Relaxed structures from a DFT study of these cases:
- methoxo(methyl)bis(methylcyclopentadienyl)hafnium adsorbed on amorphous WO3 with 4.1 OH per nm² (a model of tungsten's native oxide)
- the reaction O-H* + Hf(MeCp)2Me(OMe) → O-Hf(MeCp)2Me* + MeOH (Hf(MeCp)2Me(OMe) = methoxo(methyl)bis(methylcyclopentadienyl)hafnium) on amorphous WO3 with 4.1 OH per nm² (a model of tungsten's native oxide)
- the reaction O-H* + Hf(MeCp)2Me(OMe) → O-Hf(MeCp)2(OMe)* + CH4 (Hf(MeCp)2Me(OMe) = methoxo(methyl)bis(methylcyclopentadienyl)hafnium) on amorphous WO3 with 4.1 OH per nm² (a model of tungsten's native oxide)
- the reaction Hf(MeCp)2Me(OMe) → Hf(MeCp)2(OMe)* + Me* (Hf(MeCp)2Me(OMe) = methoxo(methyl)bis(methylcyclopentadienyl)hafnium) on amorphous WO3 with 4.1 OH per nm² (a model of tungsten's native oxide)

They can include metastable forms and reference structures, such as a clean host or a free molecule. Learned potentials proposed many of the starting structures, and made any amorphous part.

A slab (C13H22HfO75W24), relaxed in r2SCAN+rVV10 with the first 41 atoms held:
135
Lattice="13 0 0 -6.5 11.2583 0 0 0 35" pbc="T T F"
O 9.265 6.312 6
O 4.03 7.802 6.834
O 5.082 1.396 6.901
O 6.802 7.093 6.996
W 8.525 6.497 7.505
O 9.619 2.319 7.848
W 5.19 7.299 7.954
O -4.59 11.031 8.09
O 8.461 4.839 8.161
O -3.351 7.589 8.39
W 5.209 1.922 8.495
O -0.436 8.037 8.541
O 4.078 3.421 8.591
O 6.772 2.964 8.651
O 0 2.267 8.779
O 4.562 5.848 8.786
O 1.914 5.646 9.039
W 8.707 3.062 9.056
O 5.324 8.605 9.173
O 6.236 0.538 9.312
O -2.498 9.728 9.434
O 3.776 1.086 9.534
O 7.17 6.813 9.628
W -1.751 8.041 9.59
W 3.144 4.679 9.686
W -3.952 10.958 9.659
O -5.116 9.355 10.006
O -2.032 6.262 10.066
O 8.383 1.628 10.191
O 9.856 3.882 10.182
O 2.038 3.284 10.321
W 0.402 2.379 10.408
O 1.269 0.734 10.642
O -0.513 4.042 10.75
W 6.707 8.163 10.662
W 7.045 0.512 11.014
O 11.819 1.503 11.228
O 2.555 7.682 11.188
O 1.342 10.29 11.179
O 3.686 5.254 11.291
O -0.996 8.367 11.286
O 5.692 9.835 11.36
W -1.946 4.9 11.491
O 5.257 7.294 11.632
O 5.367 0.195 11.73
O -3.503 10.417 11.783
O 9.203 5.72 11.994
O 7.711 7.87 12.205
W 5.09 11.249 12.213
W 3.579 7.035 12.362
O 7.246 1.659 12.514
O -1.016 6.115 12.461
O 3.228 1.709 12.65
O 3.438 10.989 12.689
O 10.64 3.748 12.783
W 3.89 0.17 12.946
O 0.579 2.832 12.932
W -0.768 8.137 13.159
O -2.732 7.713 13.33
W 8.753 6.76 13.36
O 0.988 8.659 13.391
O 2.341 6.001 13.467
O 3.571 8.449 13.571
O -1.382 9.694 13.636
O 12.531 0.054 13.717
O 7.202 5.884 14.026
O 4.605 5.852 14.094
O 5.318 0.927 14.211
W 6.792 1.949 14.325
O 6.023 3.508 14.335
O 7.944 0.007 14.445
O 8.582 2.908 14.364
W 2.312 9.729 14.405
O -3.685 10.907 14.533
W 0.65 3.251 14.608
O 9.66 5.531 14.623
O 2.534 3.497 14.792
O -0.654 7.172 14.843
W 10.073 3.74 14.925
O -0.989 4.033 14.888
O 8.278 8.159 14.872
O 10.829 1.769 14.965
H -1.455 6.652 15.023
W 3.034 5.312 15.096
O 3.985 10.416 15.292
W 6.054 5.513 15.447
H 0.413 5.833 15.367
O 1.038 5.083 15.523
W 11.753 0.41 15.64
O 0.373 1.761 15.56
W -4.597 9.768 15.614
O 1.81 9.032 15.895
O 6.743 10.394 16.028
O 7 1.848 16.224
O 4.406 4.701 16.174
O 2.836 6.741 16.235
H 2.236 7.53 16.19
O 6.043 7.005 16.259
H 7.194 3.562 16.632
O 9.915 3.694 16.628
O 7.11 4.544 16.616
H 7.464 1.158 16.721
O -3.747 9.601 17.081
O 11.507 0.639 17.392
H 4.251 8.86 17.447
H 2.112 11.045 17.678
H 8.61 1.498 18.225
H 1.579 8.942 18.357
C 8.697 0.455 18.546
C 4.402 9.1 18.49
H 6.598 9.475 18.58
H -0.255 2.67 18.945
H 10.16 3.324 18.913
C 5.648 9.41 19.091
H 7.861 0.232 19.212
Hf 10.798 0.234 19.275
C 1.983 8.679 19.333
H 1.927 7.591 19.428
C 3.399 9.114 19.489
C -0.986 2.378 19.685
C 10.645 2.724 19.67
H 1.342 9.114 20.101
H 7.948 2.503 20.352
C 5.421 9.644 20.463
C 4.031 9.487 20.706
C -0.757 1.528 20.789
C 10.014 2.113 20.782
H 0.19 1.098 21.075
C 8.596 2.305 21.206
H 6.17 9.9 21.196
C 11.004 1.364 21.467
H 8.21 1.433 21.736
H 3.536 9.577 21.662
H 8.521 3.162 21.88
H 10.847 0.789 22.368

A slab (C14H26HfO76W24), relaxed in r2SCAN+rVV10 with the first 41 atoms held:
141
Lattice="13 0 0 -6.5 11.2583 0 0 0 35" pbc="T T F"
O 9.265 6.312 6
O 4.03 7.802 6.834
O 5.082 1.396 6.901
O 6.802 7.093 6.996
W 8.525 6.497 7.505
O 9.619 2.319 7.848
W 5.19 7.299 7.954
O -4.59 11.031 8.09
O 8.461 4.839 8.161
O -3.351 7.589 8.39
W 5.209 1.922 8.495
O -0.436 8.037 8.541
O 4.078 3.421 8.591
O 6.772 2.964 8.651
O 0 2.267 8.779
O 4.562 5.848 8.786
O 1.914 5.646 9.039
W 8.707 3.062 9.056
O 5.324 8.605 9.173
O 6.236 0.538 9.312
O -2.498 9.728 9.434
O 3.776 1.086 9.534
O 7.17 6.813 9.628
W -1.751 8.041 9.59
W 3.144 4.679 9.686
W -3.952 10.958 9.659
O -5.116 9.355 10.006
O -2.032 6.262 10.066
O 8.383 1.628 10.191
O 9.856 3.882 10.182
O 2.038 3.284 10.321
W 0.402 2.379 10.408
O 1.269 0.734 10.642
O -0.513 4.042 10.75
W 6.707 8.163 10.662
W 7.045 0.512 11.014
O 11.819 1.503 11.228
O 2.555 7.682 11.188
O 1.342 10.29 11.179
O 3.686 5.254 11.291
O -0.996 8.367 11.286
O 5.682 9.817 11.32
W -1.928 4.939 11.452
O 5.283 7.282 11.636
O -3.47 10.389 11.727
O 5.399 0.197 11.774
O 9.257 5.731 12.028
O 7.747 7.898 12.22
W 5.119 11.235 12.206
O -0.972 6.096 12.429
W 3.586 7.041 12.362
O 7.287 1.676 12.531
O 3.197 1.634 12.719
O 3.47 10.972 12.73
O 0.662 2.878 12.838
O 10.639 3.731 12.779
W 3.824 0.079 13.006
W -0.67 8.171 13.161
O -2.661 7.697 13.318
W 8.786 6.837 13.354
O 1.046 8.696 13.379
O 2.401 6.024 13.491
O 12.63 0.014 13.635
O 3.615 8.456 13.568
O -1.328 9.699 13.667
O 7.296 5.866 14.034
O 4.692 5.847 14.106
O 5.306 0.915 14.249
W 6.797 1.879 14.318
O 8.64 2.916 14.379
O 6.087 3.473 14.387
W 2.463 9.798 14.447
O -3.786 10.732 14.441
O 7.979 0.019 14.461
W 0.751 3.318 14.514
O 9.737 5.477 14.631
O 10.984 1.803 14.706
O 2.641 3.545 14.72
W 10.181 3.718 14.695
O -0.867 4.137 14.761
O -0.577 7.166 14.812
H -1.346 6.584 14.933
O -4.568 8.143 14.92
W 3.138 5.332 15.128
O 4.053 10.476 15.32
W 6.149 5.466 15.443
O 0.471 1.856 15.477
H 0.54 5.841 15.452
W 11.861 0.516 15.635
O 1.157 5.086 15.58
O 1.891 9.031 15.88
W -4.534 9.661 15.87
H -1.866 10.018 16.032
O -6.105 10.615 16.025
O 7.121 1.795 16.23
O 4.489 4.699 16.214
O 2.946 6.781 16.233
H 2.369 7.596 16.212
O 6.178 6.949 16.267
H 7.697 1.104 16.573
H 7.305 3.505 16.601
O 10.221 3.549 16.564
O 7.221 4.488 16.609
H 3.816 0.169 16.679
C -2.67 10.333 16.702
H -3.117 6.822 16.754
H 10.637 2.817 17.054
O 11.467 1.017 17.231
H -1.806 7.742 17.521
O -4.731 8.906 17.498
H -1.806 5.976 17.56
C -2.444 6.863 17.612
H -2.494 9.97 17.711
H 4.532 6.839 18.317
H 8.12 5.469 18.42
H 0.423 0.112 18.521
C -3.208 6.852 18.891
H 5.745 5.745 19.002
C 8.633 6.081 19.15
C 5.208 6.688 19.162
O 6.087 7.769 19.263
H 4.591 10.2 19.332
C -5.737 10.931 19.447
H -3.521 11.217 19.372
Hf 7.866 8.463 19.465
C -4.388 10.845 19.895
H 4.61 6.601 20.077
C -2.882 7.543 20.082
H -2.046 8.216 20.208
C 4.939 10.269 20.362
C 6.425 10.352 20.419
C 8.278 6.25 20.51
H 4.495 11.164 20.807
H 4.571 9.399 20.906
H 7.433 5.796 21.006
C -3.808 7.156 21.09
C -4.391 10.196 21.141
C 7.264 9.852 21.45
H -3.524 9.976 21.744
H -3.808 7.488 22.117
H 6.926 9.341 22.341

A slab (C13H22HfO76W24), relaxed in r2SCAN+rVV10 with the first 41 atoms held:
136
Lattice="13 0 0 -6.5 11.2583 0 0 0 35" pbc="T T F"
O 9.265 6.312 6
O 4.03 7.802 6.834
O 5.083 1.396 6.901
O 6.802 7.093 6.996
W 8.525 6.497 7.505
O 9.619 2.319 7.848
W 5.19 7.299 7.954
O -4.59 11.031 8.09
O 8.461 4.839 8.161
O -3.351 7.589 8.39
W 5.209 1.922 8.495
O -0.436 8.037 8.541
O 4.078 3.421 8.591
O 6.772 2.964 8.651
O 0 2.267 8.779
O 4.562 5.848 8.786
O 1.914 5.646 9.039
W 8.707 3.062 9.056
O 5.324 8.605 9.173
O 6.236 0.538 9.312
O -2.498 9.727 9.434
O 3.776 1.086 9.534
O 7.17 6.813 9.628
W -1.751 8.041 9.59
W 3.143 4.679 9.686
W -3.952 10.958 9.659
O -5.116 9.355 10.006
O -2.032 6.262 10.066
O 8.383 1.628 10.191
O 9.856 3.882 10.182
O 2.038 3.284 10.321
W 0.402 2.379 10.408
O 1.269 0.734 10.642
W 6.707 8.163 10.662
O -0.513 4.042 10.75
W 7.045 0.512 11.014
O 11.819 1.503 11.228
O 2.555 7.682 11.188
O 1.342 10.29 11.179
O 3.686 5.254 11.291
O -0.996 8.367 11.286
O 5.696 9.83 11.366
W -1.938 4.934 11.466
O 5.271 7.279 11.621
O 5.367 0.198 11.74
O -3.502 10.415 11.78
O 9.228 5.727 11.994
O 7.723 7.868 12.201
W 5.104 11.247 12.227
O -1.006 6.112 12.445
W 3.58 7.034 12.36
O 7.255 1.662 12.506
O 3.228 1.707 12.65
O 3.444 10.987 12.738
O 10.635 3.764 12.809
W 3.882 0.166 12.948
O 0.624 2.88 12.962
W -0.721 8.175 13.166
O -2.727 7.722 13.347
O 1.003 8.663 13.348
W 8.76 6.782 13.357
O 2.395 6.015 13.473
O 3.616 8.482 13.525
O 12.555 0.069 13.693
O -1.366 9.714 13.661
O 7.25 5.87 14.069
O 5.297 0.94 14.238
O 4.655 5.932 14.179
W 6.782 1.928 14.327
O 6.057 3.514 14.314
O 8.611 2.93 14.37
W 2.442 9.799 14.378
O 1.413 11.231 14.387
O -3.715 10.914 14.521
W 0.721 3.262 14.644
O 9.709 5.504 14.572
W 10.148 3.715 14.774
O -0.634 7.173 14.831
O 2.569 3.512 14.9
O -0.951 4.034 14.931
O 8.252 8.183 14.857
O 10.855 1.827 14.951
H -1.45 6.668 14.985
W 3.078 5.384 15.167
H 0.441 5.884 15.251
O 3.957 10.469 15.325
O 1.058 5.134 15.452
W 6.098 5.462 15.491
O 0.386 1.774 15.599
W -4.628 9.787 15.614
W 11.77 0.488 15.774
O 1.862 8.953 15.795
O 6.718 10.423 16.072
O 7.075 1.8 16.186
O 4.47 4.679 16.215
O 2.825 6.727 16.283
O 6.192 6.919 16.359
H -0.131 10.243 16.523
H 7.095 3.425 16.628
O 9.927 3.84 16.621
O 7.171 4.415 16.633
H 6.944 0.972 16.75
H 9.071 4.135 16.981
O -3.725 9.606 17.045
O 11.408 0.771 17.406
H -0.286 6.174 17.432
H 2.462 10.752 17.392
C 0.225 10.593 17.485
Hf 2.159 8.172 17.764
C 1.593 10.488 17.996
C 0.299 6.566 18.25
H 5.94 8.275 18.316
O 3.917 8.551 18.305
H 1.984 5.103 18.412
C -0.583 11.015 18.531
H -1.661 11.1 18.491
C 1.495 5.998 18.769
H -0.805 8.408 18.832
C 5.171 8.804 18.882
H 5.373 9.877 18.855
C 0.017 7.729 18.991
C 1.549 10.969 19.354
H 10.038 0.43 19.709
C 0.231 11.255 19.67
C 1.939 6.79 19.855
H 5.189 8.464 19.921
C 1.038 7.877 19.969
H 3.958 6.111 20.158
C 2.74 11.156 20.233
H 6.381 0.354 20.63
H 3.163 10.197 20.553
C 3.12 6.518 20.727
H 1.102 8.68 20.688
H 8.98 0.461 21.13
H 3.454 7.425 21.231
H 2.86 5.789 21.499

A slab (C13H22HfO76W24), relaxed in r2SCAN+rVV10 with the first 41 atoms held:
136
Lattice="13 0 0 -6.5 11.2583 0 0 0 35" pbc="T T F"
O 9.265 6.312 6
O 4.03 7.802 6.834
O 5.082 1.396 6.901
O 6.802 7.093 6.996
W 8.525 6.497 7.505
O 9.619 2.319 7.848
W 5.19 7.299 7.954
O -4.59 11.031 8.09
O 8.461 4.839 8.161
O -3.351 7.589 8.39
W 5.209 1.922 8.495
O -0.436 8.037 8.541
O 4.078 3.421 8.591
O 6.772 2.964 8.651
O 0 2.267 8.779
O 4.562 5.848 8.786
O 1.914 5.646 9.039
W 8.707 3.062 9.056
O 5.324 8.605 9.173
O 6.236 0.538 9.312
O -2.498 9.728 9.434
O 3.776 1.086 9.534
O 7.17 6.813 9.628
W -1.751 8.041 9.59
W 3.144 4.679 9.686
W -3.952 10.958 9.659
O -5.116 9.355 10.006
O -2.032 6.262 10.066
O 8.383 1.628 10.191
O 9.856 3.882 10.182
O 2.038 3.284 10.321
W 0.402 2.379 10.408
O 1.269 0.734 10.642
O -0.513 4.042 10.75
W 6.707 8.163 10.662
W 7.045 0.512 11.014
O 11.819 1.503 11.228
O 2.555 7.682 11.188
O 1.342 10.29 11.179
O 3.686 5.254 11.291
O -0.996 8.367 11.286
O 5.693 9.829 11.362
W -1.938 4.933 11.466
O 5.272 7.277 11.62
O 5.366 0.198 11.739
O -3.503 10.413 11.779
O 9.228 5.728 11.993
O 7.723 7.868 12.201
W 5.104 11.247 12.225
O -1.005 6.111 12.446
W 3.582 7.035 12.36
O 7.254 1.661 12.507
O 3.225 1.705 12.65
O 3.443 10.991 12.736
O 10.633 3.763 12.806
W 3.882 0.165 12.947
O 0.628 2.882 12.953
W -0.72 8.173 13.167
O -2.727 7.721 13.348
W 8.761 6.781 13.358
O 1.005 8.662 13.35
O 2.398 6.021 13.48
O 3.619 8.487 13.52
O 12.559 0.066 13.688
O -1.365 9.713 13.659
O 7.249 5.871 14.072
O 5.296 0.94 14.235
O 4.657 5.94 14.188
W 6.783 1.926 14.329
O 6.061 3.513 14.315
O 8.612 2.923 14.375
W 2.442 9.801 14.373
O 1.411 11.231 14.387
O -3.712 10.91 14.52
W 0.723 3.265 14.635
O 9.707 5.5 14.57
W 10.15 3.711 14.772
O -0.634 7.177 14.835
O 10.86 1.827 14.943
O 2.57 3.517 14.897
O -0.949 4.034 14.923
O 8.253 8.181 14.858
H -1.448 6.671 14.997
W 3.079 5.388 15.173
H 0.434 5.888 15.263
O 3.96 10.473 15.318
O 1.056 5.136 15.447
W 6.102 5.46 15.495
O 0.391 1.775 15.589
W -4.626 9.785 15.614
W 11.775 0.487 15.767
O 1.877 8.956 15.797
O 6.722 10.424 16.07
O 7.066 1.793 16.189
O 4.473 4.671 16.212
O 2.83 6.717 16.307
O 6.196 6.912 16.371
H 7.091 3.419 16.634
O 9.931 3.835 16.62
O 7.172 4.409 16.637
H -0.13 10.172 16.593
H 6.938 0.968 16.753
H 9.073 4.123 16.981
O -3.723 9.604 17.044
H 2.477 10.777 17.342
O 11.417 0.779 17.398
C 0.249 10.578 17.523
Hf 2.238 8.222 17.774
H 0.983 5.314 17.852
C 1.635 10.533 17.992
H -0.769 7.336 18.106
O 4.018 8.63 18.225
C 1.069 6.143 18.537
H 5.994 8.173 18.466
H -1.609 11.148 18.546
C -0.529 11.077 18.556
H 3.692 5.069 18.663
C 0.145 7.204 18.667
C 5.22 8.79 18.927
H 5.525 9.839 18.892
C 1.63 11.125 19.309
C 2.149 6.358 19.434
C 6.822 0.173 19.639
H 10.11 0.653 19.565
C 3.339 5.473 19.614
C 0.643 8.088 19.654
H 5.094 8.493 19.973
H 0.183 9.013 19.966
C 9.343 0.125 20.137
H 4.166 6.012 20.078
C 1.868 7.561 20.13
H 3.093 4.625 20.259
H 3.302 10.451 20.483
H 6.499 0.607 20.577
H 2.506 8.016 20.875
H 9.096 0.719 21.017

A slab (C14H26HfO76W24), relaxed in r2SCAN+rVV10 with the first 41 atoms held:
141
Lattice="13 0 0 -6.5 11.2583 0 0 0 35" pbc="T T F"
O 9.265 6.312 6
O 4.03 7.802 6.834
O 5.082 1.396 6.901
O 6.802 7.093 6.996
W 8.525 6.497 7.505
O 9.619 2.319 7.848
W 5.19 7.299 7.954
O -4.59 11.031 8.09
O 8.461 4.839 8.161
O -3.351 7.589 8.39
W 5.209 1.922 8.495
O -0.436 8.037 8.542
O 4.078 3.421 8.591
O 6.772 2.964 8.651
O 0 2.267 8.779
O 4.562 5.848 8.786
O 1.914 5.646 9.039
W 8.707 3.062 9.056
O 5.324 8.605 9.173
O 6.236 0.538 9.312
O -2.498 9.728 9.434
O 3.776 1.086 9.534
O 7.17 6.813 9.628
W -1.751 8.041 9.59
W 3.144 4.679 9.686
W -3.952 10.958 9.659
O -5.116 9.355 10.006
O -2.032 6.262 10.066
O 8.383 1.628 10.191
O 9.856 3.882 10.182
O 2.038 3.284 10.321
W 0.402 2.379 10.408
O 1.269 0.734 10.642
O -0.513 4.042 10.75
W 6.707 8.163 10.662
W 7.045 0.512 11.014
O 11.819 1.503 11.228
O 2.555 7.682 11.188
O 1.342 10.29 11.179
O 3.686 5.254 11.292
O -0.996 8.367 11.286
O 5.688 9.83 11.33
W -1.934 4.932 11.449
O 5.277 7.285 11.632
O 5.35 0.184 11.721
O -3.517 10.398 11.785
O 9.237 5.734 12.029
O 7.745 7.886 12.198
W 5.123 11.237 12.227
O -1.013 6.111 12.443
W 3.583 7.033 12.36
O 7.268 1.616 12.508
O 3.22 1.7 12.611
O 3.474 10.96 12.732
O 10.634 3.741 12.777
W 3.885 0.169 12.929
O 0.631 2.84 12.871
W -0.717 8.158 13.173
W 8.741 6.808 13.36
O -2.722 7.7 13.426
O 1.006 8.641 13.355
O 2.381 5.999 13.477
O 3.604 8.444 13.558
O -1.364 9.701 13.655
O 6.117 11.231 13.679
O 4.656 5.862 14.123
O 7.258 5.873 14.056
O 5.266 0.94 14.238
O 8.606 2.931 14.296
O 6.043 3.526 14.287
W 6.766 1.932 14.351
W 2.411 9.76 14.429
O 1.398 11.193 14.413
O -3.725 10.918 14.525
W 0.707 3.263 14.551
O 9.695 5.474 14.648
O 10.924 1.78 14.683
W 10.135 3.717 14.698
O 2.59 3.495 14.753
O -0.916 4.082 14.793
O -0.594 7.167 14.842
O 8.173 8.22 14.829
H -1.4 6.655 15.016
W 3.096 5.306 15.111
O 3.962 10.467 15.344
H 0.483 5.819 15.388
O 0.415 1.788 15.515
O 1.104 5.066 15.532
W 6.104 5.439 15.468
W -4.68 9.816 15.599
W 11.745 0.512 15.67
O 1.852 8.943 15.846
O 7.101 1.817 16.123
O 6.697 10.489 16.116
H -1.039 10.624 16.14
O 4.45 4.645 16.19
H 2.356 7.557 16.183
O 2.9 6.715 16.258
O 6.125 6.899 16.335
H 7.257 3.438 16.531
O 10.115 3.516 16.546
O 7.172 4.429 16.597
H 4.561 1.912 16.793
H 6.874 0.807 16.983
H -0.072 9.376 16.959
O -3.774 9.591 17.027
H 10.411 2.76 17.085
C -0.678 10.267 17.104
O 11.333 1.042 17.247
H 3.546 0.642 17.507
C 3.909 1.662 17.63
H 3.044 2.329 17.566
O 6.637 0.044 17.703
H -1.529 10.055 17.747
H 2.587 10.073 17.896
H 8.247 2.826 18.62
H 5.909 3.594 18.601
H 3.228 8.744 18.846
H 9.33 1.448 18.909
C 4.582 1.849 18.948
C 2.956 9.802 18.887
H 3.86 10.38 19.078
C 8.501 2.031 19.328
C 5.507 2.861 19.284
H 0.21 8.791 19.294
Hf 6.754 0.693 19.688
C 1.93 10.046 19.944
C 0.629 9.484 20.009
C 4.346 1.088 20.125
H 3.676 0.243 20.197
H 8.886 2.526 20.226
C 5.799 2.767 20.67
C 2.065 10.9 21.063
C 5.069 1.681 21.195
H 6.471 3.412 21.217
C -0.029 9.984 21.155
H 9.442 0.227 21.293
H -1.029 9.732 21.476
C 0.863 10.869 21.812
H 5.061 1.353 22.222
H 7.174 0.143 22.731

A slab (C14H26HfO76W24), relaxed in r2SCAN+rVV10 with the first 41 atoms held:
141
Lattice="13 0 0 -6.5 11.2583 0 0 0 35" pbc="T T F"
O 9.265 6.312 6
O 4.03 7.802 6.834
O 5.082 1.396 6.901
O 6.802 7.093 6.996
W 8.525 6.497 7.505
O 9.619 2.319 7.848
W 5.19 7.299 7.954
O -4.59 11.031 8.09
O 8.461 4.839 8.161
O -3.351 7.589 8.39
W 5.209 1.922 8.495
O -0.436 8.037 8.542
O 4.078 3.421 8.591
O 6.772 2.964 8.651
O 0 2.267 8.779
O 4.562 5.848 8.786
O 1.914 5.646 9.039
W 8.707 3.062 9.056
O 5.324 8.605 9.173
O 6.236 0.538 9.312
O -2.498 9.728 9.434
O 3.776 1.086 9.534
O 7.17 6.813 9.628
W -1.751 8.041 9.59
W 3.144 4.679 9.686
W -3.952 10.958 9.659
O -5.116 9.355 10.006
O -2.032 6.262 10.066
O 8.383 1.628 10.191
O 9.856 3.882 10.182
O 2.038 3.284 10.321
W 0.402 2.379 10.408
O 1.269 0.734 10.642
O -0.513 4.042 10.75
W 6.707 8.163 10.662
W 7.045 0.512 11.014
O 11.819 1.503 11.228
O 2.555 7.682 11.188
O 1.342 10.29 11.179
O 3.686 5.254 11.292
O -0.996 8.367 11.286
O 5.669 9.827 11.311
W -1.935 4.929 11.459
O 5.252 7.302 11.639
O 5.396 0.158 11.766
O -3.483 10.379 11.78
O 9.219 5.725 11.974
O 7.716 7.867 12.204
W 5.098 11.236 12.202
O -0.994 6.111 12.423
W 3.573 7.049 12.38
O 7.267 1.68 12.519
O 3.247 1.668 12.597
O 3.438 11.002 12.707
O 0.545 2.676 12.823
O 10.636 3.764 12.798
W 3.885 0.136 12.95
W -0.699 8.186 13.157
W 8.793 6.781 13.347
O -2.705 7.718 13.292
O 1.025 8.818 13.285
O 2.289 6.105 13.538
O 3.593 8.483 13.561
O 6.084 11.239 13.654
O -1.373 9.68 13.751
O 4.583 5.863 14.093
O 7.233 5.898 14.052
O 5.309 0.952 14.221
W 6.806 1.913 14.325
O 2.535 3.596 14.332
O 6.097 3.505 14.357
W 2.367 9.808 14.382
O 7.941 0.068 14.467
O 8.662 2.906 14.478
W 0.714 3.162 14.489
O 9.695 5.492 14.545
O -3.708 10.924 14.518
H -0.602 6.166 14.623
O -0.766 4.214 14.733
O -0.462 7.13 14.696
O 11.026 1.879 14.809
W 10.203 3.722 14.776
O -4.684 8.167 14.88
W 2.981 5.296 15.106
O 3.959 10.517 15.305
W 6.034 5.513 15.405
O 0.52 1.695 15.483
W -4.611 9.787 15.614
W 11.802 0.457 15.675
O 1.811 9.034 15.818
O 1.342 4.519 16.048
O 6.719 10.389 16.044
O 4.363 4.669 16.132
H 2.167 7.583 16.117
O 7.02 1.812 16.246
O 2.666 6.719 16.206
O 6.032 6.983 16.255
H -1.718 6.896 16.361
H 7.396 1.018 16.638
H 7.112 3.553 16.635
O 10.238 3.868 16.568
O 7.047 4.533 16.639
H 0.723 4.945 16.668
H 4.337 0.986 16.812
H 2.75 1.78 16.829
H 8.683 6.423 16.846
O -3.735 9.653 17.063
O 11.501 0.847 17.303
C -2.176 6.814 17.333
C 3.65 1.583 17.41
C -3.555 6.589 17.588
H 4.122 2.529 17.666
H 0.533 6.947 17.92
H 0.583 2.531 18.077
H 9.336 1.767 18.152
H 3.385 1.033 18.312
O -0.403 4.329 18.358
Hf -2.354 4.585 18.476
H 1.587 3.88 18.643
C -1.512 6.986 18.564
C 0.603 3.41 18.728
C -0.071 7.318 18.748
H 0.062 8.402 18.784
C 9.539 2.409 18.993
C -3.748 6.602 18.976
H 7.722 3.7 19.124
C 8.701 3.433 19.494
H 8.31 6.458 19.481
H 11.572 1.754 19.566
C -2.478 6.804 19.588
C 10.737 2.413 19.737
H 0.327 6.897 19.673
H 0.472 3.074 19.76
C 9.385 4.047 20.572
H -2.284 6.874 20.65
C 10.652 3.436 20.721
H 9.013 4.856 21.182
H -0.475 4.345 21.321
C -1.32 3.798 21.748
H -0.916 2.904 22.226
H -1.76 4.425 22.524

A slab (C13H22HfO76W24), relaxed in r2SCAN+rVV10 with the first 41 atoms held:
136
Lattice="13 0 0 -6.5 11.2583 0 0 0 35" pbc="T T F"
O 9.265 6.312 6
O 4.03 7.802 6.834
O 5.082 1.396 6.901
O 6.802 7.093 6.996
W 8.525 6.497 7.505
O 9.619 2.319 7.848
W 5.19 7.299 7.954
O -4.59 11.031 8.09
O 8.461 4.839 8.161
O -3.351 7.589 8.39
W 5.209 1.922 8.495
O -0.436 8.037 8.542
O 4.078 3.421 8.591
O 6.772 2.964 8.651
O 0 2.267 8.779
O 4.562 5.848 8.786
O 1.914 5.646 9.039
W 8.707 3.062 9.056
O 5.324 8.605 9.173
O 6.236 0.538 9.312
O -2.498 9.728 9.434
O 3.776 1.086 9.534
O 7.17 6.813 9.628
W -1.751 8.041 9.59
W 3.144 4.679 9.686
W -3.952 10.958 9.659
O -5.116 9.355 10.006
O -2.032 6.262 10.066
O 8.383 1.628 10.191
O 9.856 3.882 10.182
O 2.038 3.284 10.321
W 0.402 2.379 10.408
O 1.269 0.734 10.642
O -0.513 4.042 10.75
W 6.707 8.163 10.662
W 7.045 0.512 11.014
O 11.819 1.503 11.228
O 2.555 7.682 11.188
O 1.342 10.29 11.179
O 3.686 5.254 11.292
O -0.996 8.367 11.286
O 5.669 9.828 11.313
W -1.935 4.93 11.46
O 5.252 7.302 11.638
O 5.396 0.158 11.764
O -3.483 10.379 11.779
O 9.218 5.725 11.975
O 7.716 7.869 12.205
W 5.097 11.237 12.202
O -0.994 6.111 12.423
W 3.572 7.05 12.381
O 7.269 1.677 12.521
O 3.247 1.671 12.588
O 3.436 11.003 12.709
O 0.542 2.673 12.83
O 10.636 3.765 12.8
W 3.884 0.14 12.946
W -0.7 8.189 13.157
W 8.793 6.782 13.347
O -2.705 7.718 13.289
O 1.024 8.82 13.285
O 2.29 6.105 13.537
O 3.593 8.485 13.559
O 6.082 11.242 13.654
O -1.373 9.683 13.75
O 4.584 5.861 14.092
O 7.233 5.902 14.055
O 5.306 0.955 14.217
W 6.804 1.913 14.325
O 2.533 3.596 14.332
O 6.102 3.508 14.353
W 2.368 9.809 14.382
O 7.94 0.069 14.469
O 8.663 2.903 14.482
W 0.713 3.159 14.495
O 9.695 5.493 14.544
O -3.715 10.933 14.512
H -0.603 6.168 14.623
O -0.767 4.213 14.736
O -0.464 7.132 14.696
O 11.027 1.88 14.813
W 10.203 3.724 14.777
O -4.674 8.167 14.887
W 2.983 5.294 15.105
O 3.959 10.519 15.303
W 6.034 5.512 15.407
O 0.524 1.693 15.492
W -4.611 9.793 15.611
W 11.802 0.457 15.678
O 1.816 9.03 15.816
O 1.34 4.525 16.047
O 6.716 10.385 16.04
O 4.364 4.659 16.128
H 2.178 7.584 16.117
O 7.012 1.812 16.247
O 2.674 6.718 16.207
O 6.028 6.98 16.26
H -1.734 6.904 16.353
H 7.38 1.014 16.638
H 7.115 3.553 16.635
O 10.236 3.873 16.57
O 7.051 4.533 16.638
H 0.721 4.955 16.662
H 8.67 6.432 16.854
O -3.732 9.683 17.061
O 11.501 0.844 17.307
C -2.187 6.824 17.328
C -3.564 6.598 17.591
H 0.523 6.969 17.892
H 0.628 2.574 18.061
H 9.331 1.779 18.153
O -0.406 4.34 18.357
Hf -2.357 4.595 18.475
C -1.515 6.997 18.556
C 0.609 3.437 18.734
H 1.583 3.934 18.69
C -0.074 7.327 18.731
H 0.059 8.412 18.78
C 9.537 2.42 18.994
C -3.749 6.613 18.98
H 7.722 3.713 19.13
C 8.701 3.444 19.498
H 8.312 6.47 19.491
H 11.57 1.762 19.562
C -2.475 6.815 19.585
H 0.334 6.895 19.645
C 10.736 2.423 19.735
H 0.457 3.072 19.753
C 9.388 4.057 20.575
H -2.276 6.886 20.646
C 10.655 3.445 20.72
H 9.019 4.866 21.186
H -0.475 4.361 21.32
C -1.314 3.804 21.746
H -0.903 2.909 22.214
H -1.755 4.422 22.529
